Relaxed structures from a DFT study of a Si dangling bond (backed by two Si and one O) near the interface of SiO2 on Si(001)

They can include metastable forms and reference structures, such as a clean host or a free molecule. Learned potentials proposed many of the starting structures, and made any amorphous part.

A reaction's end (H6O86Si166), relaxed in HSE06:
258
Lattice="12.1738 0 0 0 12.1738 0 -0.3008 0.1299 29.8115" pbc="T T T"
O 0.972 8.332 0.032
O 5.986 6.082 0.13
Si 9.375 11.264 0.132
O 3.827 1.379 0.249
Si 2.466 8.956 0.418
O 10.438 10.117 0.513
Si 2.275 0.925 0.566
Si 4.495 5.561 0.646
Si 5.305 1.918 0.72
Si 7.471 6.627 0.694
Si 11.731 7.687 0.653
Si 7.134 10.572 0.655
Si 11.916 3.914 0.766
Si 9.571 3.298 0.925
O 9.873 0.332 1.02
Si 2.334 10.984 1.702
Si 3.528 7.346 1.835
Si 6.126 0.08 1.948
Si 10.92 9.441 1.946
Si 1.127 2.437 1.972
Si 12.109 5.878 2.004
Si 7.215 8.596 1.955
Si 4.831 3.742 2.076
Si 8.424 4.979 2.06
Si 9.668 1.404 2.239
Si 0.53 10.419 3.183
Si 4.185 11.561 3.162
Si 2.932 3.146 3.327
Si 1.777 6.646 3.271
Si 5.333 8.014 3.253
Si 9.051 9.096 3.35
Si 6.65 4.288 3.421
Si 10.259 5.562 3.406
Si 7.815 0.691 3.454
Si 11.592 1.782 3.463
Si 3.557 1.224 4.57
Si 6.002 6.183 4.649
Si 1.139 8.553 4.554
Si 4.762 9.806 4.642
Si 10.887 3.681 4.702
Si 2.375 4.922 4.731
Si 8.452 10.963 4.685
Si -0.039 12.111 4.737
Si 7.212 2.487 4.8
Si 9.663 7.348 4.777
Si 1.792 0.614 6.024
Si 5.339 1.837 6.029
Si 4.214 5.531 6.043
Si 11.536 7.978 6.026
Si 2.941 9.158 5.982
Si 6.604 10.37 6.021
Si 9.073 3.076 6.083
Si 0.532 4.309 6.052
Si 7.807 6.739 6.067
Si 10.27 11.559 6.058
Si 9.677 1.233 7.4
Si 1.155 2.458 7.371
Si 4.783 3.679 7.386
Si 8.435 4.905 7.416
Si -0.062 6.141 7.39
Si 3.581 7.354 7.38
Si 7.213 8.562 7.416
Si 10.889 9.758 7.425
Si 2.368 10.97 7.384
Si 5.993 12.198 7.384
Si 7.83 0.642 8.734
Si 11.504 1.862 8.738
Si 2.967 3.077 8.745
Si 10.278 5.53 8.739
Si 1.769 6.722 8.742
Si 6.605 4.273 8.759
Si 5.397 7.939 8.771
Si 9.051 9.147 8.774
Si 0.541 10.398 8.757
Si 4.18 11.575 8.751
Si -0.066 0.059 10.11
Si 3.57 1.243 10.097
Si 7.237 2.46 10.113
Si 10.909 3.705 10.089
Si 2.377 4.897 10.112
Si 5.993 6.094 10.133
Si 9.641 7.305 10.131
Si 1.143 8.546 10.076
Si 4.79 9.767 10.116
Si 8.445 11.002 10.097
Si 9.073 3.126 11.44
Si 11.501 7.914 11.426
Si 2.953 9.141 11.441
Si 10.268 11.635 11.446
Si 1.749 0.662 11.482
Si 5.402 1.837 11.452
Si 0.57 4.271 11.468
Si 4.175 5.493 11.516
Si 7.819 6.681 11.51
Si 6.618 10.398 11.451
Si 10.879 9.76 12.72
Si 9.707 1.334 12.788
Si 4.806 3.632 12.843
Si -0.033 6.098 12.797
Si 3.531 7.347 12.846
Si 7.197 8.562 12.782
Si 2.325 10.961 12.768
Si 6.014 12.21 12.834
Si 1.18 2.478 12.893
Si 8.451 4.866 12.915
Si 7.863 0.773 14.122
Si 9.046 9.184 14.062
Si 0.491 10.343 14.098
Si 4.137 11.557 14.119
Si 11.501 1.883 14.222
Si 10.36 5.513 14.184
Si 1.732 6.693 14.239
Si 5.383 7.966 14.152
Si 3.045 3.012 14.275
Si 6.579 4.211 14.269
Si 8.867 11.199 15.258
Si 9.721 7.409 15.425
Si 5.968 6.149 15.477
Si 0.998 8.529 15.537
Si 4.67 9.741 15.518
Si 11.944 12.113 15.455
Si 3.542 1.091 15.611
Si 10.918 3.705 15.625
Si 2.491 4.888 15.59
Si 7.165 2.378 15.74
H 7.318 10.847 15.832
Si 7.933 6.599 16.622
Si 1.707 0.081 16.78
Si 2.753 9.326 16.806
Si 8.888 3.562 16.884
Si 0.672 4.311 16.919
Si 11.223 8.479 16.896
Si 6.163 10.937 16.87
Si 5.482 1.098 16.995
Si 4.292 5.569 16.998
O 8.293 5.077 17.1
Si 10.268 11.564 17.088
O 10.745 9.965 17.276
O 2.289 10.808 17.294
O 0.398 5.759 17.606
H 4.782 4.348 17.704
O 7.82 7.648 17.87
O 3.045 8.406 18.144
O 6.838 10.172 18.142
O 1.278 0.749 18.199
O 1.042 3.328 18.166
O 9.196 3.121 18.427
O 11.336 7.825 18.387
Si 4.128 7.295 18.636
Si 11.703 6.333 18.836
Si 7.006 8.683 18.788
O 5.516 8.085 18.936
Si 1.571 2.081 19.038
O 10.366 5.458 18.988
Si 4.582 1.349 19.22
O 3.18 2.195 19.256
Si 9.654 4.149 19.597
O 4.307 12.021 19.807
O 3.718 6.711 20.117
O 5.62 2.116 20.195
O 0.404 6.323 20.173
O 7.816 8.846 20.168
O 0.767 1.974 20.437
O 8.398 4.653 20.45
O 10.737 3.398 20.489
H 2.124 11.001 20.612
O 6.073 5.739 20.804
O 7.994 1.469 21.1
H 2.4 7.95 21.064
O 8.699 11.149 21.137
Si 3.455 11.393 21.067
O 10.582 0.863 21.155
Si 11.522 2.189 21.178
Si 4.695 6.356 21.383
Si 6.544 2.026 21.519
Si 7.261 4.928 21.534
Si 8.112 9.695 21.514
Si 9.104 0.437 21.663
Si 0.535 6.946 21.651
O 1.71 8.047 21.726
O 4.214 10.113 21.695
O 6.71 3.52 22.109
O 11.325 7.653 22.058
O 3.346 0.359 22.213
O 5.026 7.7 22.2
O 3.997 5.232 22.303
O 6.719 9.789 22.311
O 9.192 9.012 22.476
O 5.853 1.083 22.648
O 0.791 5.689 22.633
Si 5.228 9.252 22.595
O 11.769 2.657 22.707
O 7.762 5.822 22.787
Si 4.329 1.142 23.22
O 3.893 2.688 23.179
O 9.965 4.577 23.206
Si 10.38 8.235 23.212
O 9.029 0.523 23.279
Si 3.873 4.238 23.573
Si 10.999 3.513 23.842
Si 8.95 5.647 23.869
O 9.723 7.041 24.092
Si 1.078 5.312 24.166
O 11.257 9.155 24.22
O 4.99 9.42 24.195
O 2.457 4.512 24.281
O 11.3 0.25 24.48
Si 9.848 0.938 24.599
O 4.236 0.46 24.691
O 10.097 2.526 24.741
O -0.087 4.326 24.717
O 5.041 4.529 24.66
O 1.144 6.668 25.023
O 1.693 12.003 24.975
O 4.804 7.058 25.159
O 8.405 5.113 25.283
Si 5.432 8.512 25.466
O 7.054 8.508 25.63
Si 0.219 12.158 25.623
Si 11.173 9.373 25.831
Si 3.081 12.282 25.771
O 9.069 0.456 25.907
Si 4.947 5.614 25.857
O 9.586 9.417 26.115
O -0.249 10.744 26.294
Si 1.123 7.373 26.472
O 2.259 8.522 26.51
O 0.319 1.305 26.596
O 11.869 8.131 26.621
Si 8.073 9.271 26.64
O 2.91 1.396 26.745
O 6.283 5.729 26.741
O 3.298 11.009 26.735
Si 7.756 5.075 26.754
O 3.685 5.224 26.766
O 7.47 10.762 26.833
O 4.808 8.991 26.884
O 7.47 3.558 27.209
Si 8.294 12.104 27.199
Si 3.313 9.486 27.263
Si 1.562 1.926 27.478
O 1.754 3.547 27.635
O 1.396 6.202 27.577
O 7.294 1.046 27.777
Si 2.486 5.003 27.813
O 8.724 5.888 27.771
O 8.168 8.478 28.041
Si 7.298 2.523 28.427
O 9.333 11.731 28.377
Si 8.739 7.159 28.806
O 1.288 1.216 28.908
O 3.008 9.392 28.851
H -0.162 4.278 29.167
H 6.044 10.486 29.226
O 5.905 2.599 29.263
O 3.173 5.175 29.273
O 10.265 7.43 29.345
O 8.564 2.822 29.376
